Relaxed structures from a DFT study of an adlayer of CH2CHCH2 on Co/Si-terminated CoSi2(110)

They can include metastable forms and reference structures, such as a clean host or a free molecule. Learned potentials proposed many of the starting structures, and made any amorphous part.

A slab (C21Co30H35Si60), relaxed in rev-vdW-DF2 with the first 54 atoms held:
146
Lattice="11.3475 0 0 -3.7825 10.6985 0 0 0 25" pbc="T T F"
Co 0 0 6
Si 6.935 0.446 6
Si 9.456 1.337 6
Co 5.043 1.783 6
Si 0.63 2.229 6
Si 3.152 3.12 6
Co -1.261 3.566 6
Si 5.674 4.012 6
Si 8.195 4.904 6
Co 3.783 5.349 6
Si -0.63 5.795 6
Si 1.891 6.687 6
Co -2.522 7.132 6
Si 4.413 7.578 6
Si 6.935 8.47 6
Co 2.522 8.915 6
Si -1.891 9.361 6
Si 0.63 10.253 6
Si 1.261 0.446 7.891
Co 8.195 0.892 7.891
Si 3.783 1.337 7.891
Si 6.304 2.229 7.891
Co 1.891 2.675 7.891
Si 8.826 3.12 7.891
Si 0 4.012 7.891
Co 6.935 4.458 7.891
Si 2.522 4.904 7.891
Si 5.043 5.795 7.891
Co 0.63 6.241 7.891
Si 7.565 6.687 7.891
Si -1.261 7.578 7.891
Co 5.674 8.024 7.891
Si 1.261 8.47 7.891
Si 3.782 9.361 7.891
Co -0.63 9.807 7.891
Si 6.304 10.253 7.891
Co 0 0 9.783
Si 6.935 0.446 9.783
Si 9.456 1.337 9.783
Co 5.043 1.783 9.783
Si 0.63 2.229 9.783
Si 3.152 3.12 9.783
Co -1.261 3.566 9.783
Si 5.674 4.012 9.783
Si 8.195 4.904 9.783
Co 3.783 5.349 9.783
Si -0.63 5.795 9.783
Si 1.891 6.687 9.783
Co -2.522 7.132 9.783
Si 4.413 7.578 9.783
Si 6.935 8.47 9.783
Co 2.522 8.915 9.783
Si -1.891 9.361 9.783
Si 0.63 10.253 9.783
Si 3.611 1.209 11.417
Si 6.297 2.25 11.63
Si 8.806 3.182 11.638
Si 5.094 5.857 11.562
Si 3.755 9.422 11.65
Si 6.272 10.246 11.587
Si 1.192 0.377 11.719
Co 8.173 0.935 11.729
Si 0 3.95 11.695
Co 6.891 4.492 11.736
Si 2.62 4.925 11.699
Co 0.695 6.196 11.748
Si 7.62 6.747 11.718
Si -1.247 7.533 11.654
Co 5.704 8.063 11.729
Si 1.279 8.461 11.712
Co -0.671 9.743 11.746
Co 1.931 2.68 11.802
Co 4.592 1.815 13.197
Si 9.606 1.374 13.31
Si 8.255 4.938 13.432
Si -0.698 5.676 13.377
Si 4.316 7.733 13.39
Si 6.72 0.588 13.51
Si 0.583 2.092 13.541
Si 2.074 6.684 13.494
Si 0.72 10.241 13.47
Co 7.369 10.586 13.535
Si 3.159 3.466 13.6
Si 5.676 3.768 13.573
Co 4.201 5.539 13.603
Co -2.364 7.061 13.617
Co 2.567 8.989 13.623
Si -2.045 9.328 13.588
Co 10.067 3.528 13.684
Si 7.014 8.32 13.667
H 8.867 3.003 14.942
H 1.58 4.7 14.907
C 3.698 1.436 14.981
H 2.65 1.689 14.999
C 8.083 3.818 14.996
H 5.114 10.207 15.042
C 9.764 0.184 15.086
C 6.74 3.07 15.061
C 2.082 3.764 15.144
H 9.251 1.188 15.183
C 6.833 1.546 15.175
C 4.921 6.789 15.17
C -0.048 10.645 15.175
C 0.987 2.734 15.329
C 5.263 5.38 15.293
C 6.089 7.765 15.293
C -1.409 10.002 15.272
H 6.341 5.26 15.407
C 1.655 6.729 15.383
C 1.621 8.213 15.418
C -0.364 3.355 15.534
H 0.608 8.594 15.478
H 5.944 1.204 15.719
H 0.675 6.315 15.655
H 8.165 6.262 15.743
C -2.168 6.677 15.749
H 5.7 8.683 15.735
C 2.694 9.067 15.719
H 7.667 1.262 15.838
H 4.203 2.008 15.777
H 4.091 7.054 15.826
H -2.141 10.633 15.794
H 8.337 4.339 15.928
H -1.479 5.837 15.901
H -1.327 9.086 15.866
H 6.247 3.396 15.989
H -0.313 4.329 16.045
H 4.71 4.803 16.046
H 2.415 6.269 16.026
H 6.811 7.375 16.021
H 0.582 10.372 16.033
H 1.254 1.989 16.093
H 10.334 2.705 16.14
H 2.677 3.928 16.058
H 3.619 8.673 16.136
H 2.468 10.065 16.088
C 10.449 0.135 16.415
H 0.044 0.672 16.506
C -2.064 7.574 16.906
H -2.874 8.304 17.04
H 5.224 9.721 17.537
C 6.183 10.245 17.519
H -0.268 6.83 17.789
C -1.101 7.536 17.85
H 6.744 10.273 18.454
H -1.117 8.208 18.709

A slab (C21Co30H35Si60), relaxed in rev-vdW-DF2 with the first 54 atoms held:
146
Lattice="11.3475 0 0 -3.7825 10.6985 0 0 0 25" pbc="T T F"
Co 0 0 6
Si 6.935 0.446 6
Si 9.456 1.337 6
Co 5.043 1.783 6
Si 0.63 2.229 6
Si 3.152 3.12 6
Co -1.261 3.566 6
Si 5.674 4.012 6
Si 8.195 4.904 6
Co 3.783 5.349 6
Si -0.63 5.795 6
Si 1.891 6.687 6
Co -2.522 7.132 6
Si 4.413 7.578 6
Si 6.935 8.47 6
Co 2.522 8.915 6
Si -1.891 9.361 6
Si 0.63 10.253 6
Si 1.261 0.446 7.891
Co 8.195 0.892 7.891
Si 3.783 1.337 7.891
Si 6.304 2.229 7.891
Co 1.891 2.675 7.891
Si 8.826 3.12 7.891
Si 0 4.012 7.891
Co 6.935 4.458 7.891
Si 2.522 4.904 7.891
Si 5.043 5.795 7.891
Co 0.63 6.241 7.891
Si 7.565 6.687 7.891
Si -1.261 7.578 7.891
Co 5.674 8.024 7.891
Si 1.261 8.47 7.891
Si 3.782 9.361 7.891
Co -0.63 9.807 7.891
Si 6.304 10.253 7.891
Co 0 0 9.783
Si 6.935 0.446 9.783
Si 9.456 1.337 9.783
Co 5.043 1.783 9.783
Si 0.63 2.229 9.783
Si 3.152 3.12 9.783
Co -1.261 3.566 9.783
Si 5.674 4.012 9.783
Si 8.195 4.904 9.783
Co 3.783 5.349 9.783
Si -0.63 5.795 9.783
Si 1.891 6.687 9.783
Co -2.522 7.132 9.783
Si 4.413 7.578 9.783
Si 6.935 8.47 9.783
Co 2.522 8.915 9.783
Si -1.891 9.361 9.783
Si 0.63 10.253 9.783
Si 1.273 0.49 11.597
Si 3.737 1.351 11.6
Si 5.083 5.761 11.626
Si 7.544 6.684 11.626
Si 1.226 8.454 11.622
Co 8.225 0.853 11.743
Si 6.343 2.175 11.655
Co 1.85 2.707 11.685
Si 8.861 3.079 11.703
Si -0.041 4.041 11.686
Co 6.963 4.415 11.674
Si 2.552 4.904 11.654
Si -1.265 7.599 11.67
Co 5.693 8.028 11.72
Si 3.747 9.376 11.669
Co -0.664 9.817 11.713
Si 6.369 10.228 11.719
Co 0.656 6.241 11.767
Si 4.23 7.546 13.261
Co 4.959 1.797 13.431
Si 3.202 3.186 13.421
Si 8.248 4.928 13.407
Si 0.699 10.339 13.392
Co 0.177 0.039 13.476
Si 6.816 0.38 13.511
Si 9.581 1.275 13.512
Si 0.556 2.252 13.502
Si 5.655 3.945 13.471
Co 3.85 5.35 13.527
Si -0.709 5.753 13.483
Co 8.776 7.054 13.456
Co 2.404 8.842 13.503
Si 1.98 6.58 13.594
Si 6.991 8.53 13.632
Si -1.941 9.242 13.57
Co 10.015 3.541 13.685
H 7.621 3.076 14.968
H 2.229 1.205 15.123
C 1.139 1.354 15.135
C 8.682 2.822 15.142
H -0.285 8.32 15.076
H 0.693 0.272 15.161
C 8.765 1.299 15.248
H -0.494 3.806 15.172
C 5.379 4.861 15.177
C -0.313 4.963 15.213
H 4.437 5.557 15.171
C 7.417 0.615 15.328
C -1.257 8.748 15.329
H 5.289 9.226 15.263
H 0.77 4.936 15.412
H 6.213 5.557 15.359
C 1.821 7.386 15.385
H 1.985 8.513 15.37
C 6.104 8.491 15.379
H 5.635 7.5 15.499
H 0.781 7.27 15.72
H -1.916 7.919 15.668
H 3.696 10.316 15.792
H 6.681 1.201 15.91
H 9.459 0.975 16.039
H 8.993 3.341 16.062
H 4.286 3.282 16.233
H 9.177 5.627 16.185
C 5.176 3.916 16.308
C 0.711 1.991 16.411
C -1.097 5.484 16.365
C 2.709 6.782 16.418
C -1.111 9.71 16.458
H 1.015 9.917 16.521
H -0.363 2.115 16.577
H 2.598 5.698 16.553
C 6.906 8.81 16.584
H 7.191 9.861 16.713
H -2.034 10.026 16.95
C 0.045 10.188 16.939
H 3.723 8.514 17.129
H 2.635 2.33 17.249
C 3.569 7.435 17.208
C 1.553 2.438 17.353
C 5.994 3.782 17.36
H 7.006 6.869 17.441
H 6.904 4.379 17.464
C 7.288 7.923 17.513
C -0.594 5.8 17.566
H 3.835 0.181 17.784
H 0.467 5.685 17.799
H 4.157 6.909 17.961
H 5.789 3.054 18.147
H 1.181 2.927 18.255
H -1.233 6.207 18.352
H 7.887 8.22 18.375

A slab (C21Co30H35Si60), relaxed in rev-vdW-DF2 with the first 54 atoms held:
146
Lattice="11.3475 0 0 -3.7825 10.6985 0 0 0 25" pbc="T T F"
Co 0 0 6
Si 6.935 0.446 6
Si 9.456 1.337 6
Co 5.043 1.783 6
Si 0.63 2.229 6
Si 3.152 3.12 6
Co -1.261 3.566 6
Si 5.674 4.012 6
Si 8.195 4.904 6
Co 3.783 5.349 6
Si -0.63 5.795 6
Si 1.891 6.687 6
Co -2.522 7.132 6
Si 4.413 7.578 6
Si 6.935 8.47 6
Co 2.522 8.915 6
Si -1.891 9.361 6
Si 0.63 10.253 6
Si 1.261 0.446 7.891
Co 8.195 0.892 7.891
Si 3.783 1.337 7.891
Si 6.304 2.229 7.891
Co 1.891 2.675 7.891
Si 8.826 3.12 7.891
Si 0 4.012 7.891
Co 6.935 4.458 7.891
Si 2.522 4.904 7.891
Si 5.043 5.795 7.891
Co 0.63 6.241 7.891
Si 7.565 6.687 7.891
Si -1.261 7.578 7.891
Co 5.674 8.024 7.891
Si 1.261 8.47 7.891
Si 3.782 9.361 7.891
Co -0.63 9.807 7.891
Si 6.304 10.253 7.891
Co 0 0 9.783
Si 6.935 0.446 9.783
Si 9.456 1.337 9.783
Co 5.043 1.783 9.783
Si 0.63 2.229 9.783
Si 3.152 3.12 9.783
Co -1.261 3.566 9.783
Si 5.674 4.012 9.783
Si 8.195 4.904 9.783
Co 3.783 5.349 9.783
Si -0.63 5.795 9.783
Si 1.891 6.687 9.783
Co -2.522 7.132 9.783
Si 4.413 7.578 9.783
Si 6.935 8.47 9.783
Co 2.522 8.915 9.783
Si -1.891 9.361 9.783
Si 0.63 10.253 9.783
Si 6.295 2.203 11.64
Si 8.825 3.132 11.598
Si 0.003 3.987 11.648
Co 6.916 4.474 11.65
Si 5.083 5.856 11.579
Si 3.764 9.397 11.636
Si 6.267 10.249 11.591
Si 1.223 0.375 11.718
Si 3.772 1.321 11.674
Co 1.884 2.653 11.737
Si 2.599 4.892 11.704
Co 0.709 6.234 11.704
Si 7.622 6.731 11.724
Si -1.265 7.559 11.692
Co 5.711 8.048 11.733
Si 1.283 8.489 11.72
Co -0.652 9.777 11.744
Co 8.169 0.905 11.755
Si 5.566 4.004 13.297
Si 8.307 4.842 13.324
Si 9.522 1.427 13.425
Si -0.65 5.733 13.371
Si 4.323 7.707 13.386
Si 0.751 10.287 13.444
Si 0.529 2.043 13.463
Si 3.142 3.26 13.527
Si 2.023 6.704 13.477
Co 7.294 10.547 13.547
Si 6.839 0.521 13.59
Co 4.961 1.928 13.578
Co -1.246 3.591 13.553
Co 4.076 5.553 13.626
Co 2.601 8.98 13.646
Si -2.085 9.296 13.558
Co -2.429 6.968 13.671
Si 6.971 8.236 13.726
H 2.46 1.444 14.601
H 1.548 4.645 14.679
C 3.501 1.369 14.935
C 2.02 3.722 15.02
C 9.671 0.188 15.141
H 5.642 2.316 15.082
C 5.396 5.094 15.142
H 5.063 10.16 15.109
C -0.089 10.584 15.125
C 6.504 1.537 15.249
C 0.883 2.735 15.232
H 6.493 4.984 15.211
C 4.961 6.506 15.215
H 9.103 1.156 15.336
C 5.992 7.628 15.325
C -1.374 9.808 15.271
C -0.469 3.397 15.445
C 1.587 6.683 15.365
C 1.625 8.16 15.43
H 7.977 3.18 15.455
H 0.644 8.607 15.501
H 0.589 6.297 15.613
H 5.486 8.513 15.721
C 2.765 8.91 15.75
H 7.929 6.054 15.82
C 8.96 6.434 15.779
H -1.197 8.85 15.777
H 6.037 0.836 15.95
H 3.6 1.938 15.874
H 2.572 3.951 15.948
H 4.915 4.423 15.867
H -1.734 5.563 15.89
H -2.125 10.334 15.883
H 1.153 1.995 16.002
C 7.467 2.384 16.009
H 10.199 2.76 16.029
H -0.363 4.346 15.992
H 2.327 6.178 15.997
H 4.171 6.63 15.966
H 0.597 10.404 15.967
H 6.737 7.36 16.087
H 3.638 8.397 16.147
H 2.639 9.901 16.176
C 10.466 0.09 16.399
H 0.049 0.654 16.443
C -2.179 7.347 16.91
H 8.435 8.154 17.043
C 7.713 2.239 17.319
C 6.303 10.132 17.506
H 5.36 9.583 17.569
H 8.418 2.892 17.837
H -0.421 6.482 17.756
C -1.184 7.264 17.815
H 7.234 1.454 17.912
H 6.932 10.132 18.398
H -1.105 7.969 18.645

A slab (C21Co30H35Si60), relaxed in rev-vdW-DF2 with the first 54 atoms held:
146
Lattice="11.3475 0 0 -3.7825 10.6985 0 0 0 25" pbc="T T F"
Co 0 0 6
Si 6.935 0.446 6
Si 9.456 1.337 6
Co 5.043 1.783 6
Si 0.63 2.229 6
Si 3.152 3.12 6
Co -1.261 3.566 6
Si 5.674 4.012 6
Si 8.195 4.904 6
Co 3.783 5.349 6
Si -0.63 5.795 6
Si 1.891 6.687 6
Co -2.522 7.132 6
Si 4.413 7.578 6
Si 6.935 8.47 6
Co 2.522 8.915 6
Si -1.891 9.361 6
Si 0.63 10.253 6
Si 1.261 0.446 7.891
Co 8.195 0.892 7.891
Si 3.783 1.337 7.891
Si 6.304 2.229 7.891
Co 1.891 2.675 7.891
Si 8.826 3.12 7.891
Si 0 4.012 7.891
Co 6.935 4.458 7.891
Si 2.522 4.904 7.891
Si 5.043 5.795 7.891
Co 0.63 6.241 7.891
Si 7.565 6.687 7.891
Si -1.261 7.578 7.891
Co 5.674 8.024 7.891
Si 1.261 8.47 7.891
Si 3.782 9.361 7.891
Co -0.63 9.807 7.891
Si 6.304 10.253 7.891
Co 0 0 9.783
Si 6.935 0.446 9.783
Si 9.456 1.337 9.783
Co 5.043 1.783 9.783
Si 0.63 2.229 9.783
Si 3.152 3.12 9.783
Co -1.261 3.566 9.783
Si 5.674 4.012 9.783
Si 8.195 4.904 9.783
Co 3.783 5.349 9.783
Si -0.63 5.795 9.783
Si 1.891 6.687 9.783
Co -2.522 7.132 9.783
Si 4.413 7.578 9.783
Si 6.935 8.47 9.783
Co 2.522 8.915 9.783
Si -1.891 9.361 9.783
Si 0.63 10.253 9.783
Si 3.757 1.342 11.618
Si 6.329 2.206 11.597
Si 8.791 3.109 11.564
Si -0.014 3.989 11.647
Co 6.896 4.491 11.633
Si 5.061 5.865 11.593
Si 3.764 9.402 11.627
Si 6.297 10.245 11.621
Si 1.226 0.384 11.747
Co 8.199 0.887 11.731
Co 1.884 2.653 11.736
Si 2.585 4.896 11.73
Si 7.623 6.739 11.728
Si -1.25 7.536 11.726
Si 1.288 8.46 11.71
Co -0.659 9.771 11.726
Co 0.693 6.213 11.756
Co 5.703 8.05 11.752
Si 5.553 4.015 13.29
Si 8.295 4.886 13.277
Si 0.762 10.367 13.301
Co 5.036 1.888 13.449
Co 9.947 3.487 13.432
Si 4.271 7.722 13.376
Si 9.525 1.349 13.463
Si 0.535 2.124 13.48
Si 3.203 3.231 13.497
Si 6.883 0.557 13.58
Si -0.538 5.594 13.558
Si 1.95 6.75 13.562
Si -2 9.276 13.598
Co 7.373 10.552 13.582
Co 4.019 5.577 13.652
Co -2.378 6.935 13.68
Si 7.003 8.22 13.728
Co 2.574 9.068 13.655
C -0.13 4.296 15.043
H 5.32 2.106 15.096
C 0.917 3.171 15.107
H 6.527 5.032 15.131
C 5.425 5.091 15.105
C 9.722 0.253 15.222
C 6.328 1.486 15.239
C 2.375 3.603 15.205
H -1.131 3.751 15.227
C 4.955 6.493 15.216
H 2.51 1.147 15.284
C 5.976 7.636 15.313
H 5.153 10.191 15.264
H 7.66 3.231 15.434
C 1.325 7.125 15.385
C -1.558 9.67 15.438
H 9.156 1.202 15.455
H 2.457 4.667 15.48
H 0.239 6.979 15.466
C 1.657 8.576 15.509
H 5.454 8.532 15.662
C 2.979 8.981 15.729
H 7.787 6.126 15.796
C 8.863 6.33 15.798
H -0.974 8.828 15.834
H 0.856 9.263 15.766
C 2.78 0.277 15.884
H 5.942 0.698 15.901
H 5.003 4.406 15.852
H 9.351 5.361 15.914
H -2.555 9.55 15.892
C 7.227 2.394 15.994
H 0.66 2.568 15.994
H 2.92 3.04 15.979
H -0.104 4.912 15.957
H 4.188 6.577 16
H 6.688 7.407 16.12
H 3.683 8.224 16.054
H 1.808 6.502 16.159
H 3.19 9.96 16.152
H 0.199 0.811 16.343
C 10.659 0.176 16.378
C 3.516 0.457 16.992
C -2.184 7.154 16.978
H 8.486 7.995 17.174
H 3.86 1.448 17.299
C 7.571 2.237 17.281
C 6.675 10.148 17.489
H 5.795 9.515 17.625
H 0.011 10.318 17.639
H 8.258 2.93 17.77
H -0.481 6.132 17.774
H 7.191 1.406 17.882
C -1.195 6.955 17.871
H 7.398 10.173 18.306
H -1.076 7.603 18.742

A slab (C24Co30H40Si60), relaxed in rev-vdW-DF2 with the first 54 atoms held:
154
Lattice="11.3475 0 0 -3.7825 10.6985 0 0 0 25" pbc="T T F"
Co 0 0 6
Si 6.935 0.446 6
Si 9.456 1.337 6
Co 5.043 1.783 6
Si 0.63 2.229 6
Si 3.152 3.12 6
Co -1.261 3.566 6
Si 5.674 4.012 6
Si 8.195 4.904 6
Co 3.783 5.349 6
Si -0.63 5.795 6
Si 1.891 6.687 6
Co -2.522 7.132 6
Si 4.413 7.578 6
Si 6.935 8.47 6
Co 2.522 8.915 6
Si -1.891 9.361 6
Si 0.63 10.253 6
Si 1.261 0.446 7.891
Co 8.195 0.892 7.891
Si 3.783 1.337 7.891
Si 6.304 2.229 7.891
Co 1.891 2.675 7.891
Si 8.826 3.12 7.891
Si 0 4.012 7.891
Co 6.935 4.458 7.891
Si 2.522 4.904 7.891
Si 5.043 5.795 7.891
Co 0.63 6.241 7.891
Si 7.565 6.687 7.891
Si -1.261 7.578 7.891
Co 5.674 8.024 7.891
Si 1.261 8.47 7.891
Si 3.782 9.361 7.891
Co -0.63 9.807 7.891
Si 6.304 10.253 7.891
Co 0 0 9.783
Si 6.935 0.446 9.783
Si 9.456 1.337 9.783
Co 5.043 1.783 9.783
Si 0.63 2.229 9.783
Si 3.152 3.12 9.783
Co -1.261 3.566 9.783
Si 5.674 4.012 9.783
Si 8.195 4.904 9.783
Co 3.783 5.349 9.783
Si -0.63 5.795 9.783
Si 1.891 6.687 9.783
Co -2.522 7.132 9.783
Si 4.413 7.578 9.783
Si 6.935 8.47 9.783
Co 2.522 8.915 9.783
Si -1.891 9.361 9.783
Si 0.63 10.253 9.783
Si 1.309 0.478 11.563
Si 2.494 4.877 11.619
Si 5.119 5.75 11.618
Si 1.224 8.431 11.595
Si 6.276 10.229 11.631
Co 8.182 0.894 11.731
Si 3.774 1.345 11.653
Si 6.285 2.214 11.705
Co 1.89 2.7 11.705
Si 8.854 3.099 11.693
Si -0.036 4.026 11.688
Co 6.959 4.42 11.727
Co 0.618 6.237 11.749
Si 7.567 6.707 11.671
Si -1.279 7.614 11.656
Co 5.68 8.03 11.683
Si 3.74 9.404 11.669
Co -0.62 9.817 11.749
Si 4.185 7.51 13.178
Co 0.097 0.021 13.351
Si 9.581 1.281 13.434
Si 0.522 2.18 13.364
Si 8.298 4.987 13.372
Co 3.781 5.348 13.372
Co 4.979 1.79 13.479
Si -0.685 5.758 13.517
Co -2.504 7.115 13.523
Co 2.394 8.823 13.463
Si -1.95 9.332 13.513
Si 6.847 0.358 13.55
Si 5.598 3.954 13.636
Si 1.941 6.584 13.574
Si 6.98 8.523 13.559
Si 0.692 10.303 13.551
Si 3.119 3.174 13.657
Co 10.059 3.537 13.691
H 7.759 2.897 14.86
H 5.031 8.867 14.937
C 8.814 2.695 15.103
H 5.676 7.213 15.11
H 1.878 8.721 15.083
C 8.957 1.175 15.218
H 4.588 1.57 15.183
H -0.377 3.841 15.222
C 5.934 8.282 15.21
C -1.665 8.494 15.231
C 4.179 0.473 15.261
C 7.632 0.467 15.34
C -0.371 4.999 15.285
H -2.173 7.446 15.274
C 1.801 7.55 15.258
H 3.108 0.625 15.436
H 6.616 5.444 15.367
C 5.767 4.739 15.456
H -0.617 8.286 15.454
C 2.615 3.268 15.569
H 0.679 5.143 15.578
H 4.857 5.356 15.61
H 0.782 7.497 15.66
H 1.464 1.377 15.836
H 2.408 4.326 15.808
H 3.949 10.151 15.758
H 9.728 0.891 15.951
H 6.947 1.016 16.006
H 3.599 3.077 16.031
H 9.083 3.221 16.031
H 3.812 7.054 16.03
H 8.975 5.401 16.114
H -3.126 9.924 16.068
C 1.608 2.385 16.241
C 2.78 7.237 16.336
C -2.268 9.3 16.338
C -1.306 5.409 16.369
H 1.853 9.951 16.467
C 1.039 10.675 16.529
H 6.807 3.18 16.632
C 5.954 3.865 16.648
C 6.241 8.56 16.633
H 6.278 9.616 16.923
C 0.906 2.714 17.334
H 6.347 6.561 17.373
C -0.962 5.779 17.608
C 2.493 7.225 17.645
C 6.396 7.63 17.586
C -1.805 9.33 17.589
C 4.451 0.39 17.745
C 5.187 3.891 17.747
H 0.212 2.006 17.795
H 0.993 3.695 17.803
H 4.323 4.558 17.83
H 3.649 1.118 17.89
H 0.08 5.805 17.933
H -0.953 8.725 17.901
H 1.49 7.447 18.016
H -1.722 6.072 18.335
H -2.266 9.966 18.348
H 3.267 7.015 18.385
H 5.396 3.239 18.595
H 6.598 7.917 18.619
H 1.155 10.695 18.64

A slab (C24Co30H40Si60), relaxed in rev-vdW-DF2 with the first 54 atoms held:
154
Lattice="11.3475 0 0 -3.7825 10.6985 0 0 0 25" pbc="T T F"
Co 0 0 6
Si 6.935 0.446 6
Si 9.456 1.337 6
Co 5.043 1.783 6
Si 0.63 2.229 6
Si 3.152 3.12 6
Co -1.261 3.566 6
Si 5.674 4.012 6
Si 8.195 4.904 6
Co 3.783 5.349 6
Si -0.63 5.795 6
Si 1.891 6.687 6
Co -2.522 7.132 6
Si 4.413 7.578 6
Si 6.935 8.47 6
Co 2.522 8.915 6
Si -1.891 9.361 6
Si 0.63 10.253 6
Si 1.261 0.446 7.891
Co 8.195 0.892 7.891
Si 3.783 1.337 7.891
Si 6.304 2.229 7.891
Co 1.891 2.675 7.891
Si 8.826 3.12 7.891
Si 0 4.012 7.891
Co 6.935 4.458 7.891
Si 2.522 4.904 7.891
Si 5.043 5.795 7.891
Co 0.63 6.241 7.891
Si 7.565 6.687 7.891
Si -1.261 7.578 7.891
Co 5.674 8.024 7.891
Si 1.261 8.47 7.891
Si 3.782 9.361 7.891
Co -0.63 9.807 7.891
Si 6.304 10.253 7.891
Co 0 0 9.783
Si 6.935 0.446 9.783
Si 9.456 1.337 9.783
Co 5.043 1.783 9.783
Si 0.63 2.229 9.783
Si 3.152 3.12 9.783
Co -1.261 3.566 9.783
Si 5.674 4.012 9.783
Si 8.195 4.904 9.783
Co 3.783 5.349 9.783
Si -0.63 5.795 9.783
Si 1.891 6.687 9.783
Co -2.522 7.132 9.783
Si 4.413 7.578 9.783
Si 6.935 8.47 9.783
Co 2.522 8.915 9.783
Si -1.891 9.361 9.783
Si 0.63 10.253 9.783
Si 3.758 1.334 11.647
Si 8.79 3.101 11.609
Si 2.519 4.899 11.64
Si 5.044 5.795 11.613
Si -1.249 7.609 11.64
Si 3.785 9.387 11.632
Si 6.321 10.198 11.616
Si 1.265 0.471 11.659
Co 8.205 0.892 11.661
Si 6.311 2.2 11.661
Co 6.964 4.471 11.668
Si 7.583 6.731 11.673
Co 5.705 8.016 11.688
Si 1.266 8.421 11.664
Co 1.829 2.712 11.757
Si -0.103 4.005 11.751
Co 0.569 6.183 11.847
Co -0.606 9.818 11.75
Si 5.567 3.997 13.329
Si 4.315 7.541 13.308
Si 9.515 1.175 13.384
Si -2.024 9.302 13.44
Co 5.023 1.833 13.473
Si 0.449 2.197 13.462
Si 3.222 3.179 13.471
Si 8.203 4.998 13.452
Co 3.79 5.382 13.497
Si 1.972 6.765 13.51
Co -2.433 7.075 13.493
Co 2.568 8.947 13.481
Si 0.79 10.329 13.504
Co 7.525 10.654 13.481
Si 6.973 0.472 13.578
Co 9.765 3.352 13.678
Si -0.721 5.585 13.663
Si 6.939 8.429 13.664
H 7.153 3.58 15.016
H 2.01 1.302 15.068
C 8.257 3.658 15.082
H -1.88 7.393 15.125
H 0.499 0.321 15.174
C 0.923 1.398 15.18
H 4.532 1.583 15.178
C 8.826 2.283 15.16
C 3.035 4.056 15.216
H 3.269 5.191 15.164
H 5.903 6.742 15.157
C -1.604 8.538 15.154
H 2.173 8.743 15.151
C 4.328 0.437 15.277
C 7.806 1.137 15.264
C 1.842 7.619 15.262
H -0.52 8.516 15.29
C 6.454 7.662 15.436
H 1.968 4.045 15.455
C -0.21 5.13 15.532
H 3.275 0.423 15.588
H -0.215 4.029 15.62
H 0.844 5.438 15.598
H 0.805 7.715 15.596
H 8.287 0.279 15.759
H 4.739 8.97 15.829
H 6.984 1.481 15.914
H 9.592 2.183 15.938
H 8.544 4.315 15.91
H 7.361 7.321 15.96
H 3.739 6.973 16.18
H 2.349 10.239 16.242
C 5.619 8.525 16.311
H -3.303 9.386 16.291
C 3.834 3.54 16.358
H 5.451 4.924 16.361
C 2.675 7.11 16.386
C -2.266 9.061 16.383
C 1.378 10.697 16.443
C 0.628 1.914 16.544
C -0.919 5.717 16.701
H 1.178 2.812 16.843
C 4.987 4.045 16.819
H -0.935 6.805 16.779
H 3.413 2.667 16.87
H 10.59 0.446 17.224
C -0.192 1.355 17.444
C 2.228 6.831 17.616
C 5.839 8.781 17.608
C -1.687 9.138 17.587
C 4.801 0.149 17.723
H 5.499 3.594 17.67
H 9.857 3.941 17.736
C -1.482 5.034 17.708
H -0.655 8.83 17.76
H 1.18 6.951 17.901
H 3.847 0.6 18.008
H 6.697 8.36 18.138
H 5.155 9.409 18.184
H -0.317 1.794 18.436
H 2.911 6.453 18.38
H -2.229 9.551 18.441
H -1.949 5.558 18.544
H 1.667 10.504 18.532
